Relaxed structures: Fd-3m Pd13Te3(100) on Fm-3m Ag(100)

1 cell of Pd13Te3(100) on 10 of Ag(100), with [01-1] along [01-2]; the film is strained by +1.3% and +1.3% in the plane and −2.2% along its normal. The learned potential PET-MAD placed the film on the substrate, for up to three pairs of terminations. DFT then relaxed up to 6 Å on each side of the interface, with the rest of the substrate held and the rest of the film rigid, and the same atoms of each slab alone.

The interface (60 Ag, 52 Pd and 12 Te atoms), relaxed in r2SCAN+rVV10:
124
Lattice="2.8869 8.6606 0 -8.6606 2.8869 0 0 0 38.4" pbc="T T F"
Ag -4.333 1.445 7.36
Ag -1.446 1.445 7.36
Ag -7.22 4.332 7.36
Ag -4.333 4.332 7.36
Ag -1.446 4.332 7.36
Ag 1.441 4.332 7.36
Ag -4.333 7.219 7.36
Ag -1.446 7.219 7.36
Ag 1.441 7.219 7.36
Ag -4.333 10.106 7.36
Ag -0.002 0 9.368
Ag -5.776 2.887 9.368
Ag -2.889 2.887 9.368
Ag -0.002 2.887 9.368
Ag -5.775 5.774 9.368
Ag -2.889 5.774 9.368
Ag -0.002 5.774 9.368
Ag -5.775 8.661 9.368
Ag -2.889 8.661 9.368
Ag -0.002 8.661 9.368
Ag -4.33 1.445 11.413
Ag -1.443 1.445 11.413
Ag -7.216 4.332 11.413
Ag -4.33 4.332 11.413
Ag -1.443 4.332 11.413
Ag 1.444 4.332 11.413
Ag -4.33 7.219 11.413
Ag -1.443 7.219 11.413
Ag 1.444 7.219 11.413
Ag -4.33 10.106 11.413
Ag 0.002 0.03 13.479
Ag -5.739 2.894 13.492
Ag -2.873 2.886 13.528
Ag -0.007 2.903 13.496
Ag -2.892 5.744 13.509
Ag -5.778 5.772 13.517
Ag -0.017 5.775 13.495
Ag -5.786 8.649 13.509
Ag -2.875 8.634 13.489
Ag 0.002 8.68 13.485
Ag 1.406 7.303 15.497
Ag -4.292 10.128 15.452
Ag -1.395 1.495 15.631
Ag -7.238 4.336 15.566
Ag -4.322 4.292 15.63
Ag -1.448 4.327 15.646
Ag 1.368 4.344 15.589
Ag -4.303 7.168 15.574
Ag -1.439 7.17 15.586
Ag -1.407 10.044 15.578
Ag -5.758 8.866 17.307
Ag -5.848 2.697 17.527
Ag -5.871 5.736 17.507
Ag 0.073 8.666 17.592
Ag -2.897 2.852 17.669
Ag -0.018 5.807 17.709
Ag -2.835 8.462 17.661
Ag -8.553 3.078 17.768
Ag -2.843 5.679 17.767
Ag -0.067 3.019 17.914
Pd -4.656 4.204 19.377
Pd 1.586 7.298 19.498
Pd -1.461 9.987 19.494
Pd -4.325 9.764 19.563
Pd -1.538 1.425 19.674
Pd -1.139 7.327 19.739
Te -5.902 7.577 19.677
Pd -2.148 4.132 20.11
Pd -7.089 5.223 20.204
Pd -3.649 6.619 20.235
Pd 0.345 5.01 20.495
Te -5.817 2.7 21.182
Pd -8.361 3.025 21.317
Te -0.515 2.85 21.784
Pd -2.918 8.755 21.834
Pd -3.197 1.86 21.89
Pd -4.342 4.685 22.065
Pd -1.707 6.08 22.117
Te 1.041 7.317 22.112
Pd -5.767 7.338 22.227
Pd -6.97 5.127 23.415
Pd 0.534 5.142 23.42
Pd -5.279 9.793 23.464
Pd -2.24 3.75 23.636
Te -3.698 6.747 23.609
Pd -0.822 8.323 23.59
Pd -0.982 0.951 23.661
Pd -5.294 2.393 23.719
Pd -4.488 4.759 24.98
Pd -3.155 8.731 24.98
Te -3.1 1.692 25.115
Te -7.43 3.136 25.115
Pd -1.657 6.023 25.116
Pd -5.988 7.467 25.114
Pd -0.158 3.316 25.249
Pd 1.174 7.287 25.25
Pd -1.022 1 26.473
Pd -5.284 2.428 26.635
Pd -2.537 3.821 26.648
Pd -1.032 8.315 26.649
Pd -6.638 5.122 26.669
Te 0.655 5.249 26.699
Pd -5.096 9.729 26.667
Pd -3.692 6.703 26.779
Pd -1.344 5.923 28.085
Pd -5.915 7.441 28.052
Pd -0.224 3.137 28.185
Pd 1.227 7.466 28.187
Pd -3.135 1.71 28.316
Te -4.547 4.6 28.3
Te -3.108 8.9 28.295
Pd -7.906 3.294 28.364
Pd -5.571 2.516 29.533
Pd -2.471 3.977 29.736
Pd -6.574 5.358 29.695
Pd -3.578 6.672 29.681
Pd -1.073 8.161 29.738
Pd -5.186 9.499 29.693
Pd 0.881 5.173 29.803
Te -1.25 1.063 29.889
Pd -0.198 3.074 31.058
Pd -7.75 3.239 31.109
Te -1.213 5.882 31.143
Pd 1.283 7.487 31.069

The strained slab of Fd-3m Pd13Te3(100) alone (52 Pd and 12 Te atoms), relaxed in r2SCAN+rVV10:
64
Lattice="2.8869 8.6606 0 -8.6606 2.8869 0 0 0 25.6" pbc="T T F"
Pd -3.409 1.788 6.817
Te -5.52 7.317 6.778
Pd -3.03 8.919 6.846
Pd -4.504 4.515 6.855
Te -5.545 2.495 8.006
Pd -3.448 6.613 8.134
Pd -2.236 3.927 8.245
Pd 0.779 5.216 8.2
Pd -6.734 5.409 8.193
Pd -0.862 8.037 8.246
Pd -5.347 9.575 8.188
Pd -1.212 1.064 8.374
Pd -3.547 1.839 9.569
Pd -7.404 3.134 9.586
Te -0.179 3.159 9.573
Te 1.249 7.432 9.576
Pd -3.076 8.916 9.748
Pd -4.531 4.56 9.753
Pd -5.632 7.355 9.844
Pd -1.564 5.989 9.874
Pd 0.668 5.25 11.116
Pd -0.913 0.968 11.245
Pd -2.265 3.674 11.245
Te -3.631 6.68 11.235
Pd -0.729 8.262 11.245
Pd -6.846 5.255 11.258
Pd -5.34 9.756 11.257
Pd -5.329 2.435 11.444
Pd -4.467 4.752 12.669
Pd -3.134 8.725 12.668
Te -3.079 1.685 12.803
Te -7.409 3.129 12.803
Pd -1.636 6.017 12.804
Pd -5.967 7.46 12.803
Pd -0.137 3.309 12.937
Pd 1.195 7.28 12.938
Pd -1.001 0.993 14.161
Pd -5.263 2.421 14.323
Pd -2.516 3.814 14.337
Pd -1.011 8.309 14.337
Pd -6.617 5.116 14.358
Te 0.676 5.242 14.387
Pd -5.075 9.722 14.355
Pd -3.671 6.697 14.468
Pd -5.894 7.435 15.741
Pd -1.323 5.916 15.774
Pd -0.203 3.131 15.874
Pd 1.248 7.459 15.875
Pd -3.114 1.703 16.004
Te -4.526 4.593 15.989
Te -3.087 8.893 15.983
Pd -7.885 3.287 16.052
Pd -5.55 2.509 17.221
Pd -2.45 3.97 17.424
Pd -6.552 5.351 17.384
Pd -3.557 6.665 17.369
Pd -1.052 8.154 17.427
Pd -5.165 9.492 17.382
Pd 0.902 5.166 17.491
Te -1.229 1.056 17.578
Pd -0.177 3.067 18.747
Pd -7.729 3.232 18.797
Te -1.192 5.876 18.831
Pd 1.305 7.48 18.757

The interface (60 Ag, 52 Pd and 12 Te atoms), relaxed in r2SCAN+rVV10:
124
Lattice="2.8869 8.6606 0 -8.6606 2.8869 0 0 0 38.4" pbc="T T F"
Ag -4.333 1.445 7.327
Ag -1.446 1.445 7.327
Ag -7.22 4.332 7.327
Ag -4.333 4.332 7.327
Ag -1.446 4.332 7.327
Ag 1.441 4.332 7.327
Ag -4.333 7.219 7.327
Ag -1.446 7.219 7.327
Ag 1.441 7.219 7.327
Ag -4.333 10.106 7.327
Ag -0.002 0 9.335
Ag -5.776 2.887 9.335
Ag -2.889 2.887 9.335
Ag -0.002 2.887 9.335
Ag -5.775 5.774 9.335
Ag -2.889 5.774 9.335
Ag -0.002 5.774 9.335
Ag -5.775 8.661 9.335
Ag -2.889 8.661 9.335
Ag -0.002 8.661 9.335
Ag -4.33 1.445 11.381
Ag -1.443 1.445 11.381
Ag -7.216 4.332 11.381
Ag -4.33 4.332 11.381
Ag -1.443 4.332 11.381
Ag 1.444 4.332 11.381
Ag -4.33 7.219 11.381
Ag -1.443 7.219 11.381
Ag 1.444 7.219 11.381
Ag -4.33 10.106 11.381
Ag -0.042 2.874 13.447
Ag -5.779 5.737 13.437
Ag -2.89 5.755 13.439
Ag -0.014 5.804 13.443
Ag -8.659 2.887 13.473
Ag -5.773 2.868 13.457
Ag -2.906 2.888 13.487
Ag -5.762 8.67 13.463
Ag -2.868 8.662 13.454
Ag 0.005 8.692 13.47
Ag 1.395 4.294 15.382
Ag -4.289 7.127 15.436
Ag -7.207 4.313 15.524
Ag -1.49 4.391 15.521
Ag -1.445 7.261 15.536
Ag 1.421 7.261 15.523
Ag -4.272 10.088 15.547
Ag -4.339 1.448 15.597
Ag -1.46 1.479 15.581
Ag -4.393 4.277 15.584
Ag -5.805 8.414 17.242
Ag -8.582 2.921 17.473
Ag 0.063 3.081 17.465
Ag -2.965 5.759 17.531
Ag -2.885 2.923 17.608
Ag -0.04 5.964 17.602
Ag -2.896 8.621 17.633
Ag -5.904 5.54 17.742
Ag -0.054 8.749 17.698
Ag -5.723 2.732 17.883
Pd -1.14 1.59 19.318
Pd -1.429 4.467 19.441
Pd -4.468 7.103 19.442
Pd 1.432 4.625 19.504
Pd -4.228 4.322 19.623
Pd -1.724 7.14 19.635
Te -5.657 9.686 19.605
Pd -3.662 1.592 20.023
Pd -7.41 3.388 20.18
Pd 0.777 7.811 20.161
Pd -3.255 9.389 20.445
Te 0.022 3.057 21.133
Pd -6.091 5.586 21.238
Te -5.272 2.891 21.711
Pd -2.574 3.87 21.824
Pd 0.019 5.669 21.753
Pd -1.466 1.067 22.003
Te -3.948 7.071 22.044
Pd -1.186 8.316 22.056
Pd -5.793 9.943 22.162
Pd -7.483 3.52 23.327
Pd -3.435 9.252 23.349
Pd -6.278 7.486 23.395
Pd -2.075 6.074 23.528
Te 0.818 7.651 23.548
Pd -3.563 1.998 23.575
Pd -4.807 4.788 23.575
Pd -0.498 3.354 23.673
Pd -1.316 0.988 24.915
Pd 0.255 5.67 24.916
Te -2.696 4.05 25.05
Te -7.027 5.494 25.051
Pd -1.252 8.38 25.051
Pd -5.582 9.824 25.05
Pd -5.646 2.429 25.186
Pd -4.076 7.114 25.185
Pd -4.837 4.774 26.354
Pd -0.521 3.311 26.568
Pd -7.831 3.553 26.622
Pd -6.469 7.533 26.642
Te -3.441 9.115 26.561
Pd -3.251 2.039 26.663
Pd -1.901 5.961 26.693
Pd 0.88 7.63 26.728
Pd -5.639 2.563 27.998
Pd -1.463 8.421 27.972
Pd -5.451 9.821 27.992
Pd -4.107 7.028 28.057
Te -1.283 1.111 28.204
Te 0.22 5.424 28.27
Pd -6.414 5.264 28.415
Pd -3.436 4.246 28.602
Pd -0.951 3.363 29.45
Pd -3.405 1.735 29.648
Pd -7.921 3.268 29.586
Pd 0.825 7.666 29.626
Pd -2.018 6.301 29.73
Pd -6.179 7.891 29.672
Pd -3.419 9.322 29.841
Te -4.663 5.83 30.386
Pd -5.419 3.352 30.538
Pd -7.31 5.651 30.9
Pd 0.165 5.311 30.994
Te -1.329 8.408 31.138

The strained slab of Fd-3m Pd13Te3(100) alone (52 Pd and 12 Te atoms), relaxed in r2SCAN+rVV10:
64
Lattice="2.8869 8.6606 0 -8.6606 2.8869 0 0 0 25.6" pbc="T T F"
Te -6.071 9.939 6.731
Pd -1.347 1.2 6.809
Pd -2.399 3.912 6.786
Pd 0.111 5.427 6.827
Te -0.265 3.186 7.978
Pd -7.76 3.199 8.145
Pd 0.523 7.749 8.096
Pd -3.596 1.777 8.225
Pd -2.045 6.324 8.217
Pd -6.221 7.686 8.161
Pd -3.698 9.181 8.178
Pd -4.575 4.662 8.346
Te -5.646 2.59 9.542
Pd -2.253 3.866 9.54
Te -4.149 6.954 9.545
Pd -7.061 5.465 9.56
Pd -1.296 1.144 9.722
Pd 0.166 5.457 9.724
Pd -5.946 9.905 9.805
Pd -1.341 8.369 9.858
Pd -3.582 9.129 11.081
Pd -3.557 2.044 11.212
Pd -7.63 3.349 11.227
Pd -4.888 4.768 11.211
Pd -2.181 6.094 11.225
Pd -6.235 7.499 11.228
Te 0.734 7.677 11.221
Pd -0.476 3.272 11.423
Pd -1.351 0.962 12.641
Pd 0.22 5.645 12.641
Te -2.731 4.024 12.776
Te -7.061 5.468 12.776
Pd -1.287 8.355 12.777
Pd -5.617 9.798 12.775
Pd -5.681 2.404 12.911
Pd -4.111 7.088 12.91
Pd -4.872 4.748 14.079
Pd -0.556 3.285 14.293
Pd -7.866 3.527 14.348
Te -3.476 9.089 14.286
Pd -3.286 2.013 14.388
Pd -1.936 5.935 14.418
Pd -6.504 7.507 14.367
Pd 0.845 7.604 14.454
Pd -5.674 2.538 15.723
Pd -1.497 8.395 15.697
Pd -5.486 9.795 15.718
Pd -4.142 7.002 15.782
Te -1.318 1.085 15.929
Te 0.185 5.398 15.995
Pd -6.448 5.239 16.14
Pd -3.471 4.22 16.327
Pd -0.985 3.337 17.176
Pd -7.956 3.242 17.311
Pd -3.44 1.71 17.374
Pd 0.79 7.641 17.351
Pd -6.214 7.865 17.397
Pd -2.053 6.276 17.456
Pd -3.454 9.296 17.566
Te -4.697 5.804 18.112
Pd -5.454 3.326 18.263
Pd -7.345 5.625 18.625
Pd 0.13 5.285 18.719
Te -1.364 8.382 18.863

The interface (60 Ag, 52 Pd and 12 Te atoms), relaxed in r2SCAN+rVV10:
124
Lattice="2.8869 8.6606 0 -8.6606 2.8869 0 0 0 38.4" pbc="T T F"
Ag -4.333 1.445 7.627
Ag -1.446 1.445 7.627
Ag -7.22 4.332 7.627
Ag -4.333 4.332 7.627
Ag -1.446 4.332 7.627
Ag 1.441 4.332 7.627
Ag -4.333 7.219 7.627
Ag -1.446 7.219 7.627
Ag 1.441 7.219 7.627
Ag -4.333 10.106 7.627
Ag -0.002 0 9.635
Ag -5.776 2.887 9.635
Ag -2.889 2.887 9.635
Ag -0.002 2.887 9.635
Ag -5.775 5.774 9.635
Ag -2.889 5.774 9.635
Ag -0.002 5.774 9.635
Ag -5.775 8.661 9.635
Ag -2.889 8.661 9.635
Ag -0.002 8.661 9.635
Ag -4.33 1.445 11.681
Ag -1.443 1.445 11.681
Ag -7.216 4.332 11.681
Ag -4.33 4.332 11.681
Ag -1.443 4.332 11.681
Ag 1.444 4.332 11.681
Ag -4.33 7.219 11.681
Ag -1.443 7.219 11.681
Ag 1.444 7.219 11.681
Ag -4.33 10.106 11.681
Ag -5.777 2.905 13.743
Ag -2.889 8.659 13.749
Ag -8.65 2.901 13.758
Ag -2.861 2.908 13.783
Ag 0.01 2.884 13.776
Ag -5.799 5.771 13.75
Ag -2.876 5.765 13.759
Ag 0.008 5.769 13.753
Ag -5.787 8.664 13.763
Ag 0.012 8.664 13.751
Ag -4.345 7.187 15.748
Ag -1.396 1.436 15.832
Ag -4.329 1.468 15.753
Ag -4.391 4.358 15.81
Ag -1.42 7.202 15.824
Ag 1.427 7.226 15.808
Ag -4.31 10.16 15.803
Ag -7.222 4.301 15.93
Ag 1.419 4.286 15.871
Ag -1.358 4.388 15.868
Ag -2.821 2.979 17.658
Ag -5.691 8.646 17.682
Ag -2.903 8.628 17.718
Ag -3.02 5.815 17.827
Ag -0.102 8.801 17.833
Ag 2.781 8.541 17.932
Ag -5.597 2.796 17.973
Ag -5.894 5.783 17.971
Ag 0.156 5.88 17.989
Ag 0.016 2.732 18.073
Pd -1.465 4.372 19.579
Pd -1.589 7.204 19.682
Pd -7.214 3.903 19.771
Pd -3.501 2.112 20.035
Pd -4.479 4.691 19.951
Pd -3.261 9.694 20.136
Pd 1.064 8.305 20.171
Te -5.938 8.358 20.351
Pd -0.807 2.068 20.955
Pd 0.331 5.812 21.204
Pd -6.724 6.06 21.342
Pd -3.882 7.142 21.269
Pd -5.37 10.569 21.542
Te -1.13 8.837 21.599
Te -2.636 4.54 21.79
Pd -5.607 3.139 21.904
Te -7.861 4.126 22.843
Pd -3.084 2.27 22.88
Pd 0.966 8.005 23.035
Pd -3.282 9.333 23.038
Pd -0.361 3.927 23.07
Pd -1.724 6.68 23.102
Pd -4.678 5.365 23.195
Pd -6.117 8.199 23.185
Pd -5.287 10.624 24.406
Pd -6.926 5.795 24.533
Te 0.385 5.952 24.632
Pd -1.083 1.592 24.652
Pd -5.362 3.014 24.655
Pd -2.582 4.333 24.743
Te -3.961 7.409 24.674
Pd -1.027 9.023 24.742
Pd -1.804 6.679 25.999
Te -3.248 2.348 26.166
Pd -0.217 3.862 26.166
Pd -4.762 5.378 26.166
Pd 1.153 7.979 26.167
Pd -6.134 8.122 26.166
Pd -3.391 9.495 26.165
Pd -7.581 3.791 26.301
Pd -1.23 1.677 27.565
Pd -5.267 3.023 27.564
Pd -2.518 4.537 27.701
Te -6.871 5.915 27.718
Pd -1.092 8.817 27.699
Te -5.394 10.327 27.726
Pd 0.074 6.053 27.867
Pd -3.683 7.312 27.864
Pd -6.138 8.12 28.953
Pd -3.256 2.34 29.305
Pd -0.304 3.63 29.261
Pd -4.835 5.147 29.254
Pd 1.229 8.219 29.258
Pd -3.293 9.736 29.272
Pd -7.577 3.797 29.391
Te -1.811 6.667 29.546
Pd -4.087 7.444 30.649
Pd -2.523 4.532 30.664
Pd 0.478 5.922 30.653
Pd -1.082 8.793 30.662
Te -1.185 1.663 30.792
Te -5.315 3.06 30.796
Pd -6.729 6.338 30.835
Pd -5.539 9.906 30.828

The strained slab of Fd-3m Pd13Te3(100) alone (52 Pd and 12 Te atoms), relaxed in r2SCAN+rVV10:
64
Lattice="2.8869 8.6606 0 -8.6606 2.8869 0 0 0 24" pbc="T T F"
Te -6.114 8.139 6.588
Pd -3.23 2.363 6.686
Pd -0.476 3.715 6.738
Pd -7.561 3.806 6.683
Pd -4.64 5.094 6.737
Pd 1.056 8.297 6.738
Pd -3.115 9.688 6.736
Pd -1.782 6.685 6.815
Te -2.528 4.494 8.031
Pd 0.553 5.917 8.012
Pd -4.121 7.472 8.009
Te -1.063 8.893 8.022
Pd -6.813 6.067 8.095
Pd -5.433 10.212 8.101
Pd -0.944 1.605 8.314
Pd -5.519 3.127 8.317
Pd -3.233 2.361 9.582
Te -7.564 3.808 9.653
Pd -0.409 3.953 9.685
Pd -4.54 5.329 9.688
Pd -1.788 6.697 9.684
Pd 0.956 8.066 9.686
Pd -3.172 9.439 9.685
Pd -6.116 8.136 9.869
Pd -6.899 5.801 11.087
Pd -5.344 10.477 11.087
Pd -1.054 1.639 11.234
Pd -5.414 3.092 11.235
Te 0.36 5.98 11.235
Te -3.936 7.411 11.238
Pd -2.568 4.35 11.353
Pd -1.013 9.04 11.352
Pd -1.79 6.695 12.609
Te -3.234 2.364 12.776
Pd -0.203 3.878 12.776
Pd -4.748 5.395 12.776
Pd 1.167 7.995 12.777
Pd -6.12 8.138 12.776
Pd -3.377 9.512 12.775
Pd -7.566 3.808 12.911
Pd -1.216 1.693 14.175
Pd -5.253 3.039 14.174
Pd -2.504 4.554 14.311
Te -6.857 5.932 14.328
Pd -1.078 8.834 14.309
Te -5.38 10.344 14.336
Pd 0.088 6.069 14.477
Pd -3.669 7.328 14.474
Pd -6.124 8.136 15.563
Pd -3.241 2.356 15.915
Pd -0.29 3.646 15.871
Pd -4.82 5.163 15.864
Pd 1.243 8.235 15.868
Pd -3.279 9.753 15.882
Pd -7.563 3.813 16.001
Te -1.797 6.683 16.156
Pd -2.509 4.549 17.274
Pd 0.492 5.939 17.263
Pd -4.072 7.46 17.259
Pd -1.068 8.809 17.272
Te -1.171 1.679 17.402
Te -5.301 3.076 17.406
Pd -6.715 6.355 17.445
Pd -5.525 9.922 17.438
